Relaxed crystal structures

K3PtHS2O6Cl2 (Cmc21), relaxed in r2SCAN:
{"group": "Cmc2_1", "cell": {"a": 15.068, "b": 10.435, "c": 7.039}, "sites": [["K", "4a", 0, 0.1243, 0], ["K", "8b", 0.2211, 0.3582, 0.184], ["Pt", "4a", 0, 0.2472, 0.5342], ["H", "4a", 0, 0.4882, 0.7556], ["S", "8b", 0.1094, 0.3505, 0.6862], ["Cl", "8b", 0.1107, 0.1188, 0.378], ["O", "8b", 0.079, 0.4835, 0.7494], ["O", "8b", 0.1311, 0.2745, 0.8574], ["O", "8b", 0.1891, 0.3704, 0.5702]]}

K6NiPtH2S4O12Cl4 (Cm), relaxed in r2SCAN:
{"group": "Cm", "cell": {"a": 10.451, "b": 14.968, "c": 7.01, "beta": 90.07}, "sites": [["K", "2a", 0.1243, 0, 0], ["K", "2a", 0.8825, 0, 0.4915], ["K", "4b", 0.3602, 0.2184, 0.1724], ["K", "4b", 0.6444, 0.2228, 0.6749], ["Ni", "2a", 0.2571, 0, 0.524], ["Pt", "2a", 0.7565, 0, 0.0263], ["H", "2a", 0.4938, 0, 0.7524], ["H", "2a", 0.5176, 0, 0.2508], ["S", "4b", 0.3549, 0.1066, 0.6725], ["S", "4b", 0.6541, 0.1102, 0.1795], ["Cl", "4b", 0.1346, 0.105, 0.386], ["Cl", "4b", 0.8845, 0.1116, 0.8703], ["O", "4b", 0.4879, 0.0793, 0.7446], ["O", "4b", 0.5218, 0.0795, 0.2451], ["O", "4b", 0.2732, 0.1254, 0.841], ["O", "4b", 0.7313, 0.1321, 0.3501], ["O", "4b", 0.3757, 0.1888, 0.5617], ["O", "4b", 0.633, 0.1904, 0.0635]]}

K5Pt2H2S4O12ICl4 (Cm), relaxed in r2SCAN:
{"group": "Cm", "cell": {"a": 11.145, "b": 14.857, "c": 7.211, "beta": 93.52}, "sites": [["I", "2a", 0.0974, 0, 0.814], ["K", "2a", 0.8743, 0, 0.4757], ["K", "4b", 0.3481, 0.2197, 0.1837], ["K", "4b", 0.6418, 0.2199, 0.6848], ["Pt", "2a", 0.2521, 0, 0.555], ["Pt", "2a", 0.7336, 0, 0.0452], ["H", "2a", 0.4888, 0, 0.7643], ["H", "2a", 0.5119, 0, 0.2459], ["S", "4b", 0.3643, 0.1166, 0.6884], ["S", "4b", 0.6397, 0.1114, 0.1891], ["Cl", "4b", 0.1343, 0.111, 0.384], ["Cl", "4b", 0.8518, 0.1097, 0.9014], ["O", "4b", 0.4863, 0.0798, 0.7574], ["O", "4b", 0.5153, 0.0804, 0.2422], ["O", "4b", 0.3028, 0.1541, 0.8432], ["O", "4b", 0.7135, 0.1319, 0.362], ["O", "4b", 0.3858, 0.1843, 0.5476], ["O", "4b", 0.6209, 0.1925, 0.0754]]}

K5Pt2H2S4O12Cl4F (Cm), relaxed in r2SCAN:
{"group": "Cm", "cell": {"a": 10.414, "b": 15.116, "c": 7.029, "beta": 90.77}, "sites": [["F", "2a", 0.1201, 0, 0.7258], ["K", "2a", 0.8905, 0, 0.4996], ["K", "4b", 0.3585, 0.2272, 0.1776], ["K", "4b", 0.6427, 0.2224, 0.6848], ["Pt", "2a", 0.2479, 0, 0.5324], ["Pt", "2a", 0.7431, 0, 0.0342], ["H", "2a", 0.4889, 0, 0.758], ["H", "2a", 0.5056, 0, 0.254], ["S", "4b", 0.3545, 0.1138, 0.6908], ["S", "4b", 0.6427, 0.109, 0.1894], ["Cl", "4b", 0.1328, 0.1106, 0.3544], ["Cl", "4b", 0.8671, 0.1098, 0.8765], ["O", "4b", 0.4858, 0.0785, 0.7481], ["O", "4b", 0.5088, 0.0786, 0.2521], ["O", "4b", 0.2798, 0.137, 0.8559], ["O", "4b", 0.7203, 0.1295, 0.3615], ["O", "4b", 0.3757, 0.1881, 0.5625], ["O", "4b", 0.6209, 0.1891, 0.0755]]}

K11Pt4(HSO3)4(SO3)4Br2Cl7 (P1), relaxed in r2SCAN:
{"group": "P1", "cell": {"a": 9.132, "b": 9.326, "c": 14.239, "alpha": 91.13, "beta": 89.45, "gamma": 108.97}, "sites": [["Br", "1a", 0.0472, 0.1314, 0.3884], ["Br", "1a", 0.9987, 0.7631, 0.9331], ["K", "1a", 0.1211, 0.1241, -0.0097], ["K", "1a", 0.8726, 0.8667, 0.2461], ["K", "1a", 0.8797, 0.8799, 0.7381], ["K", "1a", 0.1353, 0.5834, 0.086], ["K", "1a", 0.5817, 0.1469, 0.0856], ["K", "1a", 0.1278, 0.5576, 0.5984], ["K", "1a", 0.5536, 0.133, 0.598], ["K", "1a", 0.4139, 0.8705, 0.3435], ["K", "1a", 0.8614, 0.4196, 0.3401], ["K", "1a", 0.4206, 0.8607, 0.8413], ["K", "1a", 0.8531, 0.4111, 0.8375], ["Pt", "1a", 0.2504, 0.2575, 0.2723], ["Pt", "1a", 0.2483, 0.242, 0.7709], ["Pt", "1a", 0.7525, 0.7358, 0.5191], ["Pt", "1a", 0.7508, 0.7491, 0.0171], ["H", "1a", 0.5022, 0.5148, 0.3624], ["H", "1a", 0.4769, 0.4922, 0.8804], ["H", "1a", 0.4986, 0.5206, 0.6297], ["H", "1a", 0.5019, 0.5293, 0.1245], ["S", "1a", 0.2669, 0.4879, 0.3368], ["S", "1a", 0.4631, 0.2407, 0.3524], ["S", "1a", 0.2397, 0.4539, 0.8426], ["S", "1a", 0.4598, 0.2334, 0.8477], ["S", "1a", 0.5417, 0.7547, 0.5924], ["S", "1a", 0.755, 0.5264, 0.5943], ["S", "1a", 0.5396, 0.7644, 0.0915], ["S", "1a", 0.7573, 0.5402, 0.093], ["Cl", "1a", 0.0335, 0.2605, 0.1729], ["Cl", "1a", 0.2344, 0.0239, 0.1909], ["Cl", "1a", 0.0101, 0.2255, 0.6943], ["Cl", "1a", 0.2304, 0.004, 0.6993], ["Cl", "1a", 0.7703, 0.9775, 0.4532], ["Cl", "1a", 0.9797, 0.7402, 0.4359], ["Cl", "1a", 0.7659, 0.9806, 0.939], ["O", "1a", 0.4433, 0.5827, 0.3342], ["O", "1a", 0.5538, 0.3927, 0.3912], ["O", "1a", 0.2139, 0.4741, 0.433], ["O", "1a", 0.4092, 0.1309, 0.4271], ["O", "1a", 0.1943, 0.5714, 0.2782], ["O", "1a", 0.5572, 0.1917, 0.2823], ["O", "1a", 0.4057, 0.5603, 0.8702], ["O", "1a", 0.5549, 0.3869, 0.8853], ["O", "1a", 0.1509, 0.4095, 0.9306], ["O", "1a", 0.4021, 0.131, 0.9284], ["O", "1a", 0.1779, 0.5512, 0.7871], ["O", "1a", 0.5614, 0.1749, 0.7883], ["O", "1a", 0.434, 0.5974, 0.6253], ["O", "1a", 0.5963, 0.4356, 0.6276], ["O", "1a", 0.5888, 0.8523, 0.6768], ["O", "1a", 0.8562, 0.5864, 0.6766], ["O", "1a", 0.4449, 0.8105, 0.5311], ["O", "1a", 0.8162, 0.4272, 0.5359], ["O", "1a", 0.4326, 0.603, 0.1181], ["O", "1a", 0.5979, 0.4467, 0.1265], ["O", "1a", 0.5886, 0.8538, 0.1791], ["O", "1a", 0.8577, 0.5953, 0.1765], ["O", "1a", 0.4404, 0.8254, 0.0358], ["O", "1a", 0.8184, 0.4413, 0.0343]]}

K11Pt4(HSO3)4(SO3)4Br2Cl7 (P1), no spin, relaxed in r2SCAN:
{"group": "P1", "cell": {"a": 9.131, "b": 9.318, "c": 14.248, "alpha": 91.05, "beta": 89.59, "gamma": 109.05}, "sites": [["Br", "1a", 0.0448, 0.1332, 0.3877], ["Br", "1a", 0.9987, 0.7631, 0.9323], ["K", "1a", 0.1221, 0.1237, 0.9905], ["K", "1a", 0.874, 0.8644, 0.2469], ["K", "1a", 0.8791, 0.8796, 0.7382], ["K", "1a", 0.1371, 0.5861, 0.0854], ["K", "1a", 0.5804, 0.1466, 0.0848], ["K", "1a", 0.1261, 0.5572, 0.5978], ["K", "1a", 0.5548, 0.1327, 0.5989], ["K", "1a", 0.4153, 0.8684, 0.3425], ["K", "1a", 0.8698, 0.4234, 0.3424], ["K", "1a", 0.42, 0.8605, 0.8414], ["K", "1a", 0.8533, 0.4103, 0.8378], ["Pt", "1a", 0.2473, 0.2609, 0.2718], ["Pt", "1a", 0.2479, 0.2419, 0.7705], ["Pt", "1a", 0.7511, 0.7366, 0.5199], ["Pt", "1a", 0.7519, 0.7496, 0.0171], ["H", "1a", 0.5083, 0.485, 0.3731], ["H", "1a", 0.4771, 0.4923, 0.8803], ["H", "1a", 0.4961, 0.5204, 0.6296], ["H", "1a", 0.5029, 0.5297, 0.1244], ["S", "1a", 0.2649, 0.4945, 0.3361], ["S", "1a", 0.4575, 0.2411, 0.3508], ["S", "1a", 0.2396, 0.4537, 0.8425], ["S", "1a", 0.4597, 0.2333, 0.8473], ["S", "1a", 0.5399, 0.7548, 0.5926], ["S", "1a", 0.7533, 0.5265, 0.595], ["S", "1a", 0.5414, 0.7654, 0.0918], ["S", "1a", 0.7576, 0.5396, 0.0926], ["Cl", "1a", 0.0348, 0.262, 0.1732], ["Cl", "1a", 0.2352, 0.0242, 0.1894], ["Cl", "1a", 0.0093, 0.2253, 0.694], ["Cl", "1a", 0.2299, 0.0042, 0.6986], ["Cl", "1a", 0.7688, 0.9779, 0.4536], ["Cl", "1a", 0.9796, 0.7428, 0.4383], ["Cl", "1a", 0.7671, 0.9818, 0.9393], ["O", "1a", 0.4354, 0.58, 0.3389], ["O", "1a", 0.5522, 0.3971, 0.3943], ["O", "1a", 0.1974, 0.4746, 0.4295], ["O", "1a", 0.4104, 0.1338, 0.4267], ["O", "1a", 0.1899, 0.5729, 0.2743], ["O", "1a", 0.5593, 0.2013, 0.2828], ["O", "1a", 0.4058, 0.5604, 0.8701], ["O", "1a", 0.5551, 0.3869, 0.8849], ["O", "1a", 0.1512, 0.409, 0.9305], ["O", "1a", 0.4019, 0.1306, 0.9279], ["O", "1a", 0.1776, 0.5512, 0.7871], ["O", "1a", 0.5611, 0.1747, 0.7881], ["O", "1a", 0.4313, 0.5965, 0.624], ["O", "1a", 0.5945, 0.4357, 0.6283], ["O", "1a", 0.5871, 0.8505, 0.6778], ["O", "1a", 0.8552, 0.5858, 0.6772], ["O", "1a", 0.4438, 0.8123, 0.5318], ["O", "1a", 0.8135, 0.4272, 0.5363], ["O", "1a", 0.4344, 0.6043, 0.119], ["O", "1a", 0.5975, 0.4458, 0.1248], ["O", "1a", 0.5913, 0.856, 0.1789], ["O", "1a", 0.8571, 0.5937, 0.1767], ["O", "1a", 0.442, 0.8261, 0.0359], ["O", "1a", 0.8193, 0.4412, 0.034]]}

K11Pt4(HSO3)4(SO3)4Br2Cl7 (P1), relaxed in r2SCAN:
{"group": "P1", "cell": {"a": 11.475, "b": 11.852, "c": 14.218, "alpha": 127.68, "beta": 52.24, "gamma": 124.47}, "sites": [["Br", "1a", 0.0391, 0.1292, 0.431], ["Br", "1a", 1.009, 0.764, 0.8139], ["K", "1a", 0.1225, 0.1194, 0.9901], ["K", "1a", 0.8758, 0.8628, 0.2358], ["K", "1a", 0.8853, 0.8837, 0.7408], ["K", "1a", 0.1475, 0.5949, 0.305], ["K", "1a", 0.5847, 0.1424, 0.873], ["K", "1a", 0.1386, 0.5484, 0.807], ["K", "1a", 0.5514, 0.1322, 0.3776], ["K", "1a", 0.4246, 0.8627, 0.5577], ["K", "1a", 0.8553, 0.418, 0.1258], ["K", "1a", 0.4131, 0.8198, 0.0402], ["K", "1a", 0.8719, 0.4205, 0.6125], ["Pt", "1a", 0.2369, 0.2549, 0.282], ["Pt", "1a", 0.2432, 0.2405, 0.7699], ["Pt", "1a", 0.7434, 0.7394, 0.5208], ["Pt", "1a", 0.7538, 0.7501, 0.0125], ["H", "1a", 0.4877, 0.4503, 0.3848], ["H", "1a", 0.494, 0.4617, 0.8677], ["H", "1a", 0.5254, 0.5125, 0.6383], ["H", "1a", 0.5215, 0.5113, 0.1117], ["S", "1a", 0.2602, 0.4878, 0.4531], ["S", "1a", 0.4423, 0.2258, 0.2444], ["S", "1a", 0.2289, 0.445, 0.9592], ["S", "1a", 0.4613, 0.233, 0.7275], ["S", "1a", 0.5389, 0.7667, 0.7157], ["S", "1a", 0.756, 0.5369, 0.4885], ["S", "1a", 0.5417, 0.7663, 0.2031], ["S", "1a", 0.7595, 0.5406, 0.9756], ["Cl", "1a", 0.0331, 0.2686, 0.2872], ["Cl", "1a", 0.235, 0.0246, 0.0819], ["Cl", "1a", 0.0002, 0.2248, 0.8114], ["Cl", "1a", 0.2309, 0.0085, 0.5814], ["Cl", "1a", 0.756, 0.97, 0.558], ["Cl", "1a", 0.9655, 0.7371, 0.3199], ["Cl", "1a", 0.7652, 0.9791, 0.0455], ["O", "1a", 0.4306, 0.5595, 0.4148], ["O", "1a", 0.5027, 0.3529, 0.3541], ["O", "1a", 0.1825, 0.4669, 0.5715], ["O", "1a", 0.408, 0.0888, 0.2453], ["O", "1a", 0.195, 0.5715, 0.462], ["O", "1a", 0.562, 0.2451, 0.1235], ["O", "1a", 0.3831, 0.5356, 0.9683], ["O", "1a", 0.566, 0.3941, 0.7839], ["O", "1a", 0.121, 0.3888, 0.0634], ["O", "1a", 0.4189, 0.1478, 0.7936], ["O", "1a", 0.1707, 0.5448, 0.9792], ["O", "1a", 0.5624, 0.1734, 0.5896], ["O", "1a", 0.4482, 0.6252, 0.7374], ["O", "1a", 0.5933, 0.4419, 0.558], ["O", "1a", 0.6016, 0.8831, 0.8169], ["O", "1a", 0.856, 0.5906, 0.5489], ["O", "1a", 0.4357, 0.8137, 0.7261], ["O", "1a", 0.808, 0.4313, 0.3529], ["O", "1a", 0.4473, 0.6168, 0.2117], ["O", "1a", 0.5908, 0.4394, 0.0281], ["O", "1a", 0.6007, 0.8701, 0.3066], ["O", "1a", 0.8395, 0.581, 0.0477], ["O", "1a", 0.4406, 0.8235, 0.2221], ["O", "1a", 0.8263, 0.4433, 0.8385]]}

K5Pt2Au(HSO3)2(SO3)2Cl4 (P1), relaxed in r2SCAN:
{"group": "P1", "cell": {"a": 9.161, "b": 9.266, "c": 7.08, "alpha": 90.82, "beta": 88.98, "gamma": 109.44}, "sites": [["Au", "1a", 0.035, 0.1265, 0.8025], ["K", "1a", 0.8804, 0.8702, 0.4779], ["K", "1a", 0.1308, 0.5696, 0.1751], ["K", "1a", 0.5589, 0.1381, 0.1887], ["K", "1a", 0.4095, 0.8609, 0.6868], ["K", "1a", 0.8643, 0.423, 0.6764], ["Pt", "1a", 0.2489, 0.2494, 0.5401], ["Pt", "1a", 0.7572, 0.7443, 0.038], ["H", "1a", 0.4973, 0.4764, 0.7628], ["H", "1a", 0.496, 0.523, 0.2501], ["S", "1a", 0.2472, 0.4719, 0.6764], ["S", "1a", 0.4565, 0.2363, 0.6968], ["S", "1a", 0.5454, 0.7601, 0.1847], ["S", "1a", 0.7561, 0.5307, 0.1868], ["Cl", "1a", 0.0232, 0.235, 0.368], ["Cl", "1a", 0.232, 0.007, 0.3986], ["Cl", "1a", 0.7825, 0.9925, 0.9037], ["Cl", "1a", 0.9874, 0.7555, 0.872], ["O", "1a", 0.4071, 0.568, 0.7333], ["O", "1a", 0.5585, 0.3977, 0.7689], ["O", "1a", 0.1467, 0.4251, 0.8468], ["O", "1a", 0.4029, 0.1378, 0.861], ["O", "1a", 0.186, 0.563, 0.5526], ["O", "1a", 0.5617, 0.1848, 0.5765], ["O", "1a", 0.4315, 0.5977, 0.2339], ["O", "1a", 0.5968, 0.4397, 0.2564], ["O", "1a", 0.5895, 0.8465, 0.363], ["O", "1a", 0.8583, 0.5874, 0.3509], ["O", "1a", 0.4545, 0.8265, 0.0674], ["O", "1a", 0.8145, 0.4313, 0.0663]]}

K11Pt4(HSO3)4(SO3)4Br2Cl7 (P1), no spin, relaxed in r2SCAN:
{"group": "P1", "cell": {"a": 9.081, "b": 11.663, "c": 14.271, "alpha": 53.19, "beta": 90, "gamma": 104.99}, "sites": [["Br", "1a", 0.0444, 0.133, 0.3182], ["Br", "1a", 0.0048, 0.7636, 0.0569], ["K", "1a", 0.1243, 0.1253, 0.9294], ["K", "1a", 0.8797, 0.8625, 0.3127], ["K", "1a", 0.8692, 0.8788, 0.8038], ["K", "1a", 0.1329, 0.5984, 0.7865], ["K", "1a", 0.5795, 0.1363, 0.02], ["K", "1a", 0.1317, 0.5424, 0.327], ["K", "1a", 0.5503, 0.1365, 0.5277], ["K", "1a", 0.4282, 0.8725, 0.9064], ["K", "1a", 0.8693, 0.4233, 0.1304], ["K", "1a", 0.4004, 0.8452, 0.4163], ["K", "1a", 0.8533, 0.4134, 0.6326], ["Pt", "1a", 0.2463, 0.2615, 0.1399], ["Pt", "1a", 0.2432, 0.2421, 0.6514], ["Pt", "1a", 0.7446, 0.7412, 0.6472], ["Pt", "1a", 0.7538, 0.7468, 0.1468], ["H", "1a", 0.506, 0.4773, 0.1417], ["H", "1a", 0.4759, 0.4904, 0.6357], ["H", "1a", 0.5023, 0.5078, 0.8658], ["H", "1a", 0.5119, 0.5272, 0.3695], ["S", "1a", 0.2655, 0.4945, 0.0884], ["S", "1a", 0.4559, 0.2386, 0.2304], ["S", "1a", 0.2349, 0.4531, 0.618], ["S", "1a", 0.4602, 0.2368, 0.7282], ["S", "1a", 0.5316, 0.7604, 0.7108], ["S", "1a", 0.7436, 0.5322, 0.8267], ["S", "1a", 0.5426, 0.7619, 0.2143], ["S", "1a", 0.7624, 0.5372, 0.3247], ["Cl", "1a", 0.0353, 0.2669, 0.0375], ["Cl", "1a", 0.2374, 0.026, 0.1749], ["Cl", "1a", 0, 0.2225, 0.5871], ["Cl", "1a", 0.2244, 0.0047, 0.6984], ["Cl", "1a", 0.7638, 0.9775, 0.4616], ["Cl", "1a", 0.972, 0.7411, 0.5633], ["Cl", "1a", 0.7676, 0.9803, 0.9537], ["O", "1a", 0.4367, 0.5767, 0.0502], ["O", "1a", 0.539, 0.3869, 0.2126], ["O", "1a", 0.199, 0.4726, 0.1927], ["O", "1a", 0.4116, 0.1184, 0.3585], ["O", "1a", 0.1883, 0.5727, 0.9884], ["O", "1a", 0.5664, 0.2201, 0.1699], ["O", "1a", 0.4008, 0.558, 0.5946], ["O", "1a", 0.5568, 0.3917, 0.6855], ["O", "1a", 0.1441, 0.4086, 0.7269], ["O", "1a", 0.4074, 0.1374, 0.8599], ["O", "1a", 0.1738, 0.5511, 0.5126], ["O", "1a", 0.5601, 0.1778, 0.6978], ["O", "1a", 0.4268, 0.6062, 0.8163], ["O", "1a", 0.5743, 0.4335, 0.8988], ["O", "1a", 0.5838, 0.8579, 0.7463], ["O", "1a", 0.8273, 0.5827, 0.8909], ["O", "1a", 0.4401, 0.8247, 0.6169], ["O", "1a", 0.8091, 0.4315, 0.8246], ["O", "1a", 0.443, 0.6058, 0.3295], ["O", "1a", 0.6033, 0.4449, 0.4052], ["O", "1a", 0.5959, 0.8633, 0.2465], ["O", "1a", 0.8667, 0.5902, 0.3805], ["O", "1a", 0.4383, 0.8134, 0.1299], ["O", "1a", 0.8196, 0.4384, 0.3134]]}

K6PdPt(HSO3)2(SO3)2Cl4 (P1), relaxed in r2SCAN:
{"group": "P1", "cell": {"a": 9.215, "b": 9.142, "c": 7.023, "alpha": 89.87, "beta": 89.78, "gamma": 110.77}, "sites": [["K", "1a", 0.1243, 0.1243, 0], ["K", "1a", 0.8816, 0.8765, 0.4926], ["K", "1a", 0.1369, 0.5806, 0.1788], ["K", "1a", 0.5845, 0.1397, 0.1803], ["K", "1a", 0.423, 0.8635, 0.6792], ["K", "1a", 0.8707, 0.421, 0.6782], ["Pd", "1a", 0.2521, 0.2514, 0.5249], ["Pt", "1a", 0.7557, 0.7522, 0.0288], ["H", "1a", 0.5071, 0.4839, 0.7546], ["H", "1a", 0.5028, 0.5183, 0.2513], ["S", "1a", 0.2467, 0.4655, 0.6833], ["S", "1a", 0.4638, 0.2439, 0.68], ["S", "1a", 0.5449, 0.7594, 0.1796], ["S", "1a", 0.7617, 0.5384, 0.184], ["Cl", "1a", 0.0124, 0.2324, 0.3757], ["Cl", "1a", 0.2355, 0.0083, 0.3726], ["Cl", "1a", 0.7739, 0.993, 0.87], ["Cl", "1a", 0.9935, 0.7713, 0.8735], ["O", "1a", 0.405, 0.5652, 0.7518], ["O", "1a", 0.5734, 0.4108, 0.7415], ["O", "1a", 0.1432, 0.4021, 0.8494], ["O", "1a", 0.4071, 0.1512, 0.8552], ["O", "1a", 0.1862, 0.5645, 0.566], ["O", "1a", 0.5654, 0.183, 0.5707], ["O", "1a", 0.4354, 0.5917, 0.2373], ["O", "1a", 0.6025, 0.438, 0.2525], ["O", "1a", 0.5959, 0.8499, 0.356], ["O", "1a", 0.864, 0.5966, 0.3506], ["O", "1a", 0.4461, 0.8212, 0.0674], ["O", "1a", 0.8216, 0.4405, 0.0643]]}

K11Pt4(HSO3)4(SO3)4Br2Cl7 (P1), no spin, relaxed in r2SCAN:
{"group": "P1", "cell": {"a": 10.702, "b": 14.997, "c": 7.105, "alpha": 91.03, "beta": 90.84, "gamma": 88.73}, "sites": [["Br", "1a", 0.0887, 0.0442, 0.7732], ["Br", "1a", 0.3858, 0.3871, 0.8668], ["K", "1a", 0.8748, 0.9942, 0.4808], ["K", "1a", 0.6274, 0.5034, 0.997], ["K", "1a", 0.378, 0.5049, 0.4866], ["K", "1a", 0.3611, 0.2265, 0.1785], ["K", "1a", 0.3486, 0.7871, 0.186], ["K", "1a", 0.6475, 0.2235, 0.681], ["K", "1a", 0.6359, 0.7803, 0.6878], ["K", "1a", 0.8514, 0.7219, 0.1866], ["K", "1a", 0.8616, 0.283, 0.1827], ["K", "1a", 0.13, 0.7243, 0.6889], ["K", "1a", 0.1445, 0.2772, 0.6705], ["Pt", "1a", 0.251, 0.0057, 0.5434], ["Pt", "1a", 0.7432, 0.9923, 0.0409], ["Pt", "1a", 0.7484, 0.4981, 0.5333], ["Pt", "1a", 0.2495, 0.5026, 0.0332], ["H", "1a", 0.4914, 0.9877, 0.7572], ["H", "1a", 0.5091, 0.0144, 0.2549], ["H", "1a", 0.9878, 0.5073, 0.7544], ["H", "1a", 0.0148, 0.5104, 0.2537], ["S", "1a", 0.3784, 0.1144, 0.6699], ["S", "1a", 0.344, 0.8921, 0.709], ["S", "1a", 0.6493, 0.1084, 0.1847], ["S", "1a", 0.6387, 0.8872, 0.1945], ["S", "1a", 0.8476, 0.6078, 0.6846], ["S", "1a", 0.8519, 0.3877, 0.6855], ["S", "1a", 0.1479, 0.6135, 0.1857], ["S", "1a", 0.151, 0.3929, 0.1807], ["Cl", "1a", 0.1491, 0.1081, 0.3367], ["Cl", "1a", 0.1249, 0.8902, 0.3939], ["Cl", "1a", 0.8701, 0.103, 0.9038], ["Cl", "1a", 0.8588, 0.8799, 0.8775], ["Cl", "1a", 0.6197, 0.6107, 0.38], ["Cl", "1a", 0.6233, 0.3895, 0.3737], ["Cl", "1a", 0.3725, 0.6136, 0.8816], ["O", "1a", 0.5059, 0.0706, 0.6761], ["O", "1a", 0.4652, 0.9249, 0.8094], ["O", "1a", 0.3355, 0.1386, 0.8574], ["O", "1a", 0.2639, 0.8599, 0.8551], ["O", "1a", 0.3811, 0.1915, 0.5472], ["O", "1a", 0.3827, 0.8223, 0.5745], ["O", "1a", 0.514, 0.0845, 0.2391], ["O", "1a", 0.5147, 0.9227, 0.2624], ["O", "1a", 0.7197, 0.1306, 0.3584], ["O", "1a", 0.7192, 0.8649, 0.3599], ["O", "1a", 0.6328, 0.1868, 0.066], ["O", "1a", 0.6171, 0.8067, 0.0786], ["O", "1a", 0.9833, 0.5782, 0.7421], ["O", "1a", 0.9788, 0.4163, 0.7518], ["O", "1a", 0.7792, 0.629, 0.8591], ["O", "1a", 0.7748, 0.3675, 0.851], ["O", "1a", 0.8645, 0.6878, 0.574], ["O", "1a", 0.8688, 0.3069, 0.5668], ["O", "1a", 0.0175, 0.5839, 0.2494], ["O", "1a", 0.0221, 0.4234, 0.2429], ["O", "1a", 0.2212, 0.6363, 0.3571], ["O", "1a", 0.2282, 0.3722, 0.35], ["O", "1a", 0.123, 0.6926, 0.0723], ["O", "1a", 0.1355, 0.3127, 0.0618]]}

K6AgPt2(HSO3)(SO3)3Cl4 (P1), relaxed in r2SCAN:
{"group": "P1", "cell": {"a": 9.339, "b": 9.347, "c": 6.827, "alpha": 89.22, "beta": 90.17, "gamma": 110.17}, "sites": [["Ag", "1a", 0.3635, 0.3922, 0.1438], ["K", "1a", 0.0942, 0.0928, 0.9793], ["K", "1a", 0.8742, 0.8762, 0.4803], ["K", "1a", 0.1285, 0.6007, 0.193], ["K", "1a", 0.5941, 0.1418, 0.1835], ["K", "1a", 0.4239, 0.8496, 0.6667], ["K", "1a", 0.8636, 0.4201, 0.6835], ["Pt", "1a", 0.2504, 0.2556, 0.5305], ["Pt", "1a", 0.7369, 0.7432, 0.0311], ["H", "1a", 0.5145, 0.4878, 0.7342], ["S", "1a", 0.2461, 0.4585, 0.704], ["S", "1a", 0.4547, 0.249, 0.6952], ["S", "1a", 0.5351, 0.7685, 0.1912], ["S", "1a", 0.7499, 0.5352, 0.1924], ["Cl", "1a", 0.0207, 0.2423, 0.3656], ["Cl", "1a", 0.2346, 0.0232, 0.3672], ["Cl", "1a", 0.7609, 0.9822, 0.8621], ["Cl", "1a", 0.9736, 0.7596, 0.8664], ["O", "1a", 0.4034, 0.5605, 0.7565], ["O", "1a", 0.574, 0.4129, 0.7164], ["O", "1a", 0.1645, 0.3934, 0.8912], ["O", "1a", 0.4026, 0.1924, 0.8955], ["O", "1a", 0.1673, 0.5484, 0.6009], ["O", "1a", 0.5409, 0.164, 0.6046], ["O", "1a", 0.4288, 0.6292, 0.2879], ["O", "1a", 0.6027, 0.4284, 0.2684], ["O", "1a", 0.607, 0.8813, 0.3469], ["O", "1a", 0.8545, 0.5974, 0.3602], ["O", "1a", 0.4458, 0.8321, 0.0587], ["O", "1a", 0.8186, 0.4484, 0.0659]]}

K12Pd3Pt(HSO3)4(SO3)4Cl8 (P1), relaxed in r2SCAN:
{"group": "P1", "cell": {"a": 10.436, "b": 15.12, "c": 7.027, "alpha": 90.03, "beta": 89.84, "gamma": 90.51}, "sites": [["Pd", "1a", 0.2507, 0.0003, 0.5259], ["Pd", "1a", 0.7512, -0.0017, 0.0237], ["Pd", "1a", 0.7488, 0.5004, 0.5236], ["Pt", "1a", 0.2511, 0.4989, 0.0294], ["K", "1a", 0.1219, 0.0006, 0.999], ["K", "1a", 0.8794, 0.9981, 0.4974], ["K", "1a", 0.6221, 0.5008, 0.999], ["K", "1a", 0.3763, 0.4982, 0.4933], ["K", "1a", 0.3561, 0.2232, 0.1804], ["K", "1a", 0.3591, 0.7775, 0.1816], ["K", "1a", 0.6451, 0.7762, 0.6771], ["K", "1a", 0.6425, 0.2207, 0.6791], ["K", "1a", 0.8569, 0.7225, 0.1768], ["K", "1a", 0.8597, 0.278, 0.1785], ["K", "1a", 0.143, 0.2753, 0.6789], ["K", "1a", 0.1402, 0.7215, 0.6801], ["H", "1a", 0.4941, 0.9895, 0.7548], ["H", "1a", 0.5074, 0.0094, 0.2541], ["H", "1a", 0.9929, 0.4891, 0.7534], ["H", "1a", 0.0077, 0.508, 0.2504], ["S", "1a", 0.3549, 0.11, 0.6847], ["S", "1a", 0.3528, 0.8908, 0.6812], ["S", "1a", 0.6467, 0.8887, 0.1828], ["S", "1a", 0.6488, 0.1078, 0.1792], ["S", "1a", 0.8534, 0.61, 0.6818], ["S", "1a", 0.8512, 0.3909, 0.6783], ["S", "1a", 0.1492, 0.6077, 0.18], ["S", "1a", 0.1473, 0.3891, 0.1841], ["Cl", "1a", 0.1213, 0.1104, 0.376], ["Cl", "1a", 0.1208, 0.8873, 0.3729], ["Cl", "1a", 0.8812, 0.888, 0.874], ["Cl", "1a", 0.8817, 0.1114, 0.8713], ["Cl", "1a", 0.6192, 0.6108, 0.3747], ["Cl", "1a", 0.6186, 0.3872, 0.3716], ["Cl", "1a", 0.3803, 0.6102, 0.8708], ["Cl", "1a", 0.3794, 0.3898, 0.8743], ["O", "1a", 0.4842, 0.0807, 0.7533], ["O", "1a", 0.4912, 0.9196, 0.742], ["O", "1a", 0.2718, 0.1299, 0.8507], ["O", "1a", 0.2787, 0.8729, 0.8565], ["O", "1a", 0.3741, 0.1897, 0.5676], ["O", "1a", 0.3729, 0.8096, 0.572], ["O", "1a", 0.5175, 0.9179, 0.2526], ["O", "1a", 0.5103, 0.0791, 0.2412], ["O", "1a", 0.7299, 0.8688, 0.3479], ["O", "1a", 0.7229, 0.1259, 0.354], ["O", "1a", 0.6276, 0.809, 0.0654], ["O", "1a", 0.6288, 0.189, 0.0701], ["O", "1a", 0.9822, 0.5809, 0.7511], ["O", "1a", 0.9895, 0.4195, 0.7398], ["O", "1a", 0.7699, 0.6303, 0.8472], ["O", "1a", 0.7768, 0.3727, 0.8533], ["O", "1a", 0.8727, 0.6895, 0.5638], ["O", "1a", 0.8713, 0.3098, 0.5687], ["O", "1a", 0.0109, 0.5785, 0.2371], ["O", "1a", 0.0173, 0.4183, 0.2509], ["O", "1a", 0.22, 0.6274, 0.3566], ["O", "1a", 0.227, 0.3672, 0.3515], ["O", "1a", 0.1308, 0.688, 0.0677], ["O", "1a", 0.1289, 0.3102, 0.0645]]}
